Relaxed point defects in SnGeS2 (Pmc21)

Each is one defect in a periodic cell, named by the atoms that it adds and removes. Nearby atoms may have rearranged, and its site needn't be the most stable one. Unless it was free, the lattice is the bulk crystal's, which may come from another functional.

S in place of one Ge atom (Ge11S25Sn12, charge +1, atomic moments summing to 0.7 μB), loosely relaxed in r2SCAN+rVV10:
48
Lattice="-3.7774 8.8912 0 -11.3321 0 0 0 -4.4456 10.8025" pbc="T T T"
Sn -3.745 0.588 0.002
Sn -11.317 0.505 0.079
Sn -7.549 0.55 0.104
Ge -5.667 1.883 2.526
Ge -13.241 6.141 2.549
Ge -1.98 1.591 2.626
Ge -5.767 5.877 2.624
Ge -9.477 6.085 2.56
S -7.247 3.642 2.811
S -7.579 7.558 2.801
S -11.347 7.713 2.767
S -3.741 7.665 2.777
S -9.875 1.82 2.89
S -11.427 3.145 2.931
S -3.695 3.26 2.868
S -9.548 1.236 4.84
S -5.658 1.155 4.838
S -1.895 1.074 4.944
S -13.201 5.635 4.935
S -9.453 5.65 4.951
S -5.57 5.648 5.027
Sn -11.359 -0.723 5.301
Sn -7.505 -0.579 5.302
Sn -3.8 -0.635 5.387
Sn -7.5 3.908 5.388
Sn -3.694 3.855 5.486
Sn -11.312 4.048 5.812
Ge -9.5 -1.708 7.936
Ge -5.657 -1.699 7.912
Ge -1.871 -1.742 7.933
Ge -5.672 2.775 7.938
Ge -13.224 2.741 8.019
Ge -9.445 2.779 8.018
S -11.322 -3.295 8.245
S -7.555 -3.253 8.19
S -3.785 -3.264 8.183
S -11.312 1.212 8.219
S -7.574 1.231 8.172
S -3.781 1.214 8.192
S -9.419 -1.191 10.25
S -5.639 -1.185 10.224
S -1.869 -1.173 10.242
S -13.187 3.225 10.34
S -9.435 3.301 10.325
S -5.661 3.284 10.259
Sn -7.536 0.536 10.745
Sn -11.297 0.544 10.772
Sn -3.759 0.558 10.776

S in place of one Sn atom (Ge12S25Sn11, charge +2), loosely relaxed in r2SCAN+rVV10:
48
Lattice="-3.7774 8.8912 0 -11.3321 0 0 0 -4.4456 10.8025" pbc="T T T"
Sn -7.477 0.736 0.072
Sn -3.727 0.72 0.074
Sn -3.699 4.824 0.119
Sn -11.313 4.927 0.119
Sn -7.521 4.943 0.052
Ge -9.504 1.692 2.555
Ge -5.684 1.732 2.619
Ge -1.913 1.689 2.617
Ge -13.297 6.207 2.615
Ge -9.467 6.187 2.565
Ge -5.656 6.22 2.604
S -3.798 -1.152 2.837
S -11.391 3.282 2.816
S -7.582 3.263 2.806
S -11.384 7.716 2.829
S -11.354 -1.122 2.919
S -3.804 3.286 2.888
S -9.438 1.244 4.905
S -5.661 1.163 4.928
S -13.229 5.647 4.935
S -9.464 5.599 4.892
S -5.704 5.66 4.919
S -1.916 1.182 4.962
Sn -3.762 -0.591 5.425
Sn -7.586 -0.536 5.412
Sn -11.34 3.872 5.388
Sn -7.568 3.866 5.386
Sn -11.311 -0.491 5.485
Sn -3.803 4.016 5.492
Ge -13.344 2.634 7.81
Ge -5.645 -1.77 7.941
Ge -1.889 -1.731 7.923
Ge -5.607 2.654 7.896
Ge -9.397 -1.71 7.958
Ge -9.472 2.887 8.034
S -11.287 -3.266 8.077
S -7.562 -3.291 8.225
S -3.728 -3.3 8.223
S -3.801 1.075 8.211
S -7.505 1.271 8.238
S -11.405 1.323 8.307
S -13.452 3.351 10.191
S -5.647 -1.322 10.334
S -1.789 -1.288 10.274
S -9.43 -1.215 10.315
S -5.386 3.302 10.327
S -9.388 3.382 10.353
S -3.755 4.519 10.425

S in place of one Sn atom (Ge12S25Sn11, charge +1, atomic moments summing to 0.7 μB), loosely relaxed in r2SCAN+rVV10:
48
Lattice="-3.7774 8.8912 0 -11.3321 0 0 0 -4.4456 10.8025" pbc="T T T"
Sn -3.699 0.705 0.045
Sn -7.507 0.718 0.056
Sn -3.69 4.81 0.092
Sn -11.31 4.905 0.127
Sn -7.534 4.923 0.053
Ge -9.506 1.677 2.563
Ge -5.668 1.738 2.594
Ge -1.929 1.684 2.602
Ge -13.289 6.209 2.608
Ge -9.468 6.201 2.553
Ge -5.665 6.221 2.592
S -7.599 -1.158 2.82
S -3.808 -1.145 2.828
S -11.391 3.267 2.811
S -7.589 3.256 2.791
S -3.796 3.279 2.862
S -11.356 -1.138 2.965
S -9.436 1.234 4.912
S -5.665 1.198 4.907
S -1.92 1.19 4.949
S -9.462 5.597 4.878
S -13.205 5.653 4.921
S -5.727 5.659 4.904
Sn -3.774 -0.565 5.438
Sn -7.559 -0.528 5.417
Sn -11.337 3.872 5.392
Sn -7.569 3.854 5.378
Sn -11.322 -0.482 5.51
Sn -3.8 4.045 5.539
Ge -5.655 -1.796 7.925
Ge -9.437 -1.698 7.899
Ge -1.861 -1.72 7.871
Ge -13.327 2.686 7.874
Ge -5.61 2.699 7.944
S -11.292 -3.205 7.95
Ge -9.462 2.888 8.047
S -7.576 -3.304 8.211
S -3.721 -3.31 8.2
S -3.794 1.103 8.207
S -11.39 1.34 8.329
S -7.502 1.292 8.26
S -1.779 -1.292 10.238
S -5.647 -1.317 10.305
S -9.436 -1.213 10.285
S -13.439 3.301 10.259
S -5.404 3.237 10.386
S -9.394 3.385 10.364
S -3.758 4.443 10.631

Ge in place of one S atom (Ge13S23Sn12, charge -2), loosely relaxed in r2SCAN+rVV10:
48
Lattice="-3.7774 8.8912 0 -11.3321 0 0 0 -4.4456 10.8025" pbc="T T T"
Sn -11.281 0.529 0.083
Sn -7.53 5.011 0.067
Sn -3.747 4.989 0.105
Ge -9.502 6.112 2.548
Ge -13.28 6.159 2.549
Ge -5.663 6.217 2.539
Ge -9.485 1.7 2.573
Ge -5.7 1.699 2.551
Ge -1.914 1.689 2.581
S -3.813 3.244 2.821
S -7.597 3.253 2.825
S -11.371 7.677 2.812
S -7.605 7.719 2.786
S -3.809 7.749 2.757
S -11.353 3.23 2.908
S -5.676 1.112 4.882
S -9.409 1.172 4.904
S -1.957 1.169 4.91
S -13.231 5.584 4.897
S -9.448 5.591 4.906
S -5.68 5.647 4.857
Sn -7.558 -0.609 5.412
Sn -3.766 -0.646 5.379
Sn -11.334 3.873 5.528
Sn -7.535 3.865 5.472
Sn -3.771 3.894 5.503
Sn -11.337 -0.436 5.707
Ge -13.24 2.632 7.878
Ge -9.424 2.63 7.862
Ge -9.535 -1.566 8.047
Ge -5.66 -1.64 7.998
Ge -5.651 2.691 7.971
Ge -1.84 -1.551 8.071
Ge -11.328 0.999 8.11
S -7.524 -3.199 8.17
S -3.763 -3.15 8.238
S -11.349 -3.136 8.231
S -7.481 1.143 8.22
S -3.82 1.137 8.257
S -13.198 3.311 10.194
S -9.378 3.293 10.168
S -5.643 3.307 10.284
S -9.378 -1.221 10.392
S -5.653 -1.17 10.358
S -1.888 -1.227 10.423
Sn -7.5 -3.907 10.696
Sn -3.768 -3.848 10.78
Sn -11.295 0.55 10.756

Ge in place of one S atom (Ge13S23Sn12, charge -1, atomic moments summing to 0.6 μB), relaxed in r2SCAN+rVV10:
48
Lattice="-3.7774 8.8912 0 -11.3321 0 0 0 -4.4456 10.8025" pbc="T T T"
Sn -11.305 4.898 0.133
Sn -7.523 5.016 0.061
Sn -3.755 4.986 0.095
Ge -5.722 1.748 2.559
Ge -1.929 1.747 2.565
Ge -9.479 1.76 2.573
Ge -13.209 6.121 2.595
Ge -9.484 6.098 2.607
Ge -5.703 6.153 2.571
S -3.813 3.293 2.845
S -11.349 7.67 2.829
S -7.616 7.686 2.785
S -3.779 7.693 2.763
S -11.367 3.285 2.93
S -7.602 3.309 2.892
S -9.448 1.14 4.887
S -5.674 1.14 4.885
S -1.926 1.131 4.879
S -13.243 5.643 4.937
S -5.679 5.686 4.902
S -9.449 5.624 4.965
Sn -11.339 -0.604 5.347
Sn -7.545 -0.592 5.43
Sn -3.788 -0.63 5.39
Sn -3.784 3.91 5.507
Sn -11.335 3.929 5.625
Sn -7.552 3.9 5.561
Ge -13.244 2.571 7.837
Ge -9.418 2.553 7.814
Ge -5.641 2.676 7.948
Ge -5.659 -1.625 7.997
S -7.529 -3.161 8.148
Ge -1.816 -1.485 8.071
Ge -9.603 -1.435 8.073
S -11.342 -3.093 8.18
S -3.749 -3.134 8.215
Ge -11.327 0.934 8.247
S -7.464 1.114 8.209
S -3.823 1.105 8.245
S -9.389 3.246 10.096
S -13.19 3.294 10.135
S -5.621 3.322 10.25
S -1.899 -1.256 10.442
S -9.375 -1.228 10.439
S -5.65 -1.173 10.365
Sn -7.489 -3.933 10.641
Sn -3.783 -3.879 10.733
Sn -11.262 -3.88 10.762

Sn in place of one S atom (Ge12S23Sn13, charge -2), loosely relaxed in r2SCAN+rVV10:
48
Lattice="-3.7774 8.8912 0 -11.3321 0 0 0 -4.4456 10.8025" pbc="T T T"
Sn -3.775 0.634 0.005
Sn -11.291 0.581 0.096
Sn -11.307 4.947 0.127
Sn -7.541 5.022 0.062
Sn -3.751 4.982 0.111
Ge -5.704 1.692 2.548
Ge -13.246 6.156 2.529
Ge -5.683 6.237 2.506
Ge -9.468 1.677 2.557
Ge -1.919 1.651 2.57
Ge -9.495 6.108 2.554
S -0.034 -1.125 2.736
S -3.807 3.23 2.796
S -7.597 3.254 2.827
S -11.356 7.67 2.819
S -7.616 7.731 2.79
S -11.347 3.185 2.899
S -5.678 5.656 4.818
S -9.411 1.141 4.882
S -5.673 1.12 4.889
S -1.941 1.129 4.899
S -13.215 5.562 4.866
S -9.447 5.575 4.905
Sn -7.546 -0.609 5.43
Sn -3.773 -0.646 5.398
Sn -11.325 -0.548 5.537
Sn -11.32 3.844 5.515
Sn -7.521 3.86 5.47
Sn -3.779 3.888 5.459
Ge -13.349 2.732 7.911
Ge -9.326 2.692 7.879
Ge -5.67 -1.665 7.998
Ge -9.559 -1.548 8.046
Ge -5.646 2.736 7.997
Ge -1.841 -1.552 8.052
Sn -11.342 0.969 8.125
S -7.506 -3.23 8.176
S -11.353 -3.118 8.216
S -7.453 1.178 8.213
S -3.784 -3.149 8.264
S -3.845 1.177 8.267
S -13.22 3.349 10.23
S -9.354 3.29 10.184
S -5.645 3.344 10.314
S -1.91 -1.25 10.429
S -9.37 -1.235 10.414
S -5.664 -1.154 10.354
Sn -7.485 -3.895 10.695

Sn in place of one S atom (Ge12S23Sn13, charge -1, atomic moments summing to 0.6 μB), relaxed in r2SCAN+rVV10:
48
Lattice="-3.7774 8.8912 0 -11.3321 0 0 0 -4.4456 10.8025" pbc="T T T"
Sn -11.277 0.587 0.015
Sn -7.537 5.021 0.049
Sn -3.757 4.981 0.095
Sn -11.306 4.818 0.264
Ge -5.71 6.185 2.522
Ge -9.461 1.72 2.568
Ge -5.72 1.727 2.559
Ge -1.94 1.712 2.556
Ge -13.199 6.137 2.563
Ge -9.477 6.114 2.602
S -3.767 7.712 2.725
S -3.814 3.276 2.811
S -11.344 7.68 2.83
S -7.629 7.709 2.78
S -11.359 3.25 2.894
S -7.601 3.29 2.871
S -5.675 5.701 4.845
S -9.451 1.132 4.884
S -5.672 1.145 4.892
S -1.924 1.124 4.874
S -13.236 5.628 4.897
S -9.441 5.611 4.951
Sn -11.344 -0.644 5.321
Sn -7.544 -0.583 5.446
Sn -3.786 -0.62 5.405
Sn -7.529 3.891 5.527
Sn -3.793 3.909 5.464
Sn -11.325 3.917 5.596
Ge -9.317 2.658 7.836
Ge -13.351 2.705 7.879
Ge -5.662 -1.652 7.987
Ge -5.641 2.722 7.977
S -7.504 -3.21 8.148
Ge -9.592 -1.505 8.062
Ge -1.843 -1.545 8.065
S -11.355 -3.122 8.192
S -3.764 -3.146 8.247
Sn -11.34 0.949 8.213
S -7.446 1.156 8.198
S -3.842 1.16 8.249
S -9.365 3.247 10.136
S -13.205 3.326 10.191
S -5.662 -1.156 10.345
S -5.629 3.337 10.292
S -9.353 -1.266 10.435
S -1.925 -1.289 10.45
Sn -7.47 -3.922 10.661
Sn -3.783 -3.859 10.792

Sn in place of one Ge atom (Ge11S24Sn13, charge +2), relaxed in r2SCAN+rVV10:
48
Lattice="-3.7774 8.8912 0 -11.3321 0 0 0 -4.4456 10.8025" pbc="T T T"
Sn -3.737 0.61 0.041
Sn -11.318 5.022 0.005
Sn -7.516 5.016 0.012
Sn -3.753 4.986 0.013
Sn -9.477 1.673 2.408
Ge -5.678 1.711 2.561
Ge -1.932 1.725 2.552
Ge -13.241 6.14 2.611
Ge -9.466 6.159 2.585
Ge -5.685 6.16 2.582
S -3.798 3.24 2.808
S -11.457 3.307 2.801
S -7.479 3.296 2.804
S -7.579 -1.197 2.911
S -7.576 7.694 2.87
S -3.783 7.696 2.892
S -9.456 1.062 4.904
S -5.683 1.097 4.883
S -1.905 1.093 4.864
S -13.23 5.596 4.95
S -9.437 5.575 4.916
S -5.657 5.59 4.924
Sn -3.788 -0.607 5.435
Sn -11.354 -0.62 5.453
Sn -7.556 -0.607 5.473
Sn -3.772 3.849 5.451
Sn -11.33 3.86 5.462
Sn -7.535 3.859 5.459
Ge -9.467 -1.699 7.947
Ge -5.676 -1.722 7.937
Ge -1.935 -1.715 7.938
Ge -13.207 2.755 7.97
Ge -9.427 2.778 7.991
Ge -5.644 2.773 7.987
S -7.579 -3.265 8.228
S -3.799 -3.272 8.239
S -11.359 -3.25 8.242
S -11.311 1.218 8.228
S -7.53 1.231 8.239
S -3.762 1.215 8.232
S -5.659 -1.178 10.257
S -1.865 -1.176 10.252
S -9.423 -1.139 10.264
S -13.194 3.302 10.341
S -9.418 3.314 10.371
S -5.625 3.326 10.369
Sn -11.293 -3.873 10.775
Sn -7.514 -3.867 10.778

Sn in place of one Ge atom (Ge23S48Sn25, charge +1, atomic moments summing to 0.7 μB), relaxed in r2SCAN+rVV10:
96
Lattice="0 8.8912 -10.8025 0 8.8912 10.8025 11.3321 8.8912 0" pbc="T T T"
Sn 1.887 10.55 -8.344
Ge 5.67 15.061 -8.21
Ge 9.44 15.063 -8.209
S 3.876 12.237 -8.02
S 7.556 16.629 -8.008
S 11.33 16.622 -7.993
S 5.672 10.1 -5.866
S 9.446 14.546 -5.861
S 5.675 14.563 -5.853
S 9.443 18.99 -5.868
S 1.891 10.079 -5.796
Sn 3.789 8.334 -5.361
Sn 3.793 12.794 -5.38
Sn 7.558 12.792 -5.377
Sn 7.558 17.233 -5.386
Sn 11.329 17.223 -5.358
Sn 11.326 21.687 -5.379
Ge 1.892 7.174 -2.82
Ge 5.674 7.173 -2.822
Ge 1.889 11.62 -2.821
Ge 5.659 11.623 -2.817
Ge 9.425 11.637 -2.824
Ge 1.89 16.065 -2.837
Ge 5.665 16.062 -2.831
Ge 9.438 16.068 -2.817
Ge 9.447 20.516 -2.817
S 0 5.612 -2.617
S 3.783 5.611 -2.615
S 3.779 10.056 -2.605
S 7.55 10.065 -2.611
S 0.002 14.5 -2.615
S 3.773 14.499 -2.616
S 7.549 14.498 -2.612
S 11.33 18.949 -2.608
S 7.56 18.953 -2.611
S 1.897 3.257 -0.46
S 1.897 7.688 -0.467
S 5.679 7.693 -0.465
S 1.896 12.125 -0.459
S 5.67 12.127 -0.459
S 9.45 12.131 -0.468
S 1.896 16.593 -0.475
S 5.677 16.578 -0.465
S 9.447 16.58 -0.459
S 5.677 21.019 -0.465
S 9.456 21.021 -0.458
Sn 11.323 9.442 -0.052
Sn 0.002 5.016 0.007
Sn 3.801 5.013 0.013
Sn 0.011 9.446 0.009
Sn 3.786 9.445 0.013
Sn 7.559 9.455 0.011
Sn 0.015 13.886 0.016
Sn 3.785 13.885 0.014
Sn 7.562 13.885 0.013
Sn 3.806 18.333 -0.047
Sn 7.57 18.344 0.009
Sn 7.569 22.774 0.019
Ge 1.884 6.161 2.581
Ge 1.885 10.61 2.583
Ge 5.651 10.613 2.592
Ge 9.407 10.632 2.588
Ge 1.882 15.055 2.601
Ge 5.659 15.065 2.593
Ge 9.428 15.055 2.593
Ge 5.698 19.523 2.585
Ge 9.45 19.501 2.583
S 3.77 7.725 2.785
S 3.768 12.179 2.79
S 7.526 12.183 2.793
S 11.223 12.238 2.785
S 3.764 16.625 2.809
S 7.54 16.628 2.794
S 11.325 16.613 2.785
S 7.573 21.074 2.789
S 11.329 21.069 2.788
S 1.89 5.65 4.93
S 1.886 10.096 4.933
S 5.661 10.098 4.939
S 1.891 14.548 4.95
S 5.668 14.547 4.943
S 9.448 18.984 4.934
S 9.436 14.567 4.952
Sn 0.002 8.33 5.4
Sn 3.775 8.333 5.403
Sn 0.003 12.785 5.418
Sn 3.782 12.787 5.42
Sn 7.561 12.792 5.426
Sn 7.557 17.23 5.412
Ge 1.89 11.639 7.984
Ge 5.682 11.634 7.98
Ge 9.445 16.065 7.975
S 3.781 10.068 8.175
S 7.562 14.498 8.193
S 11.329 18.962 8.173
S 9.446 16.577 10.342
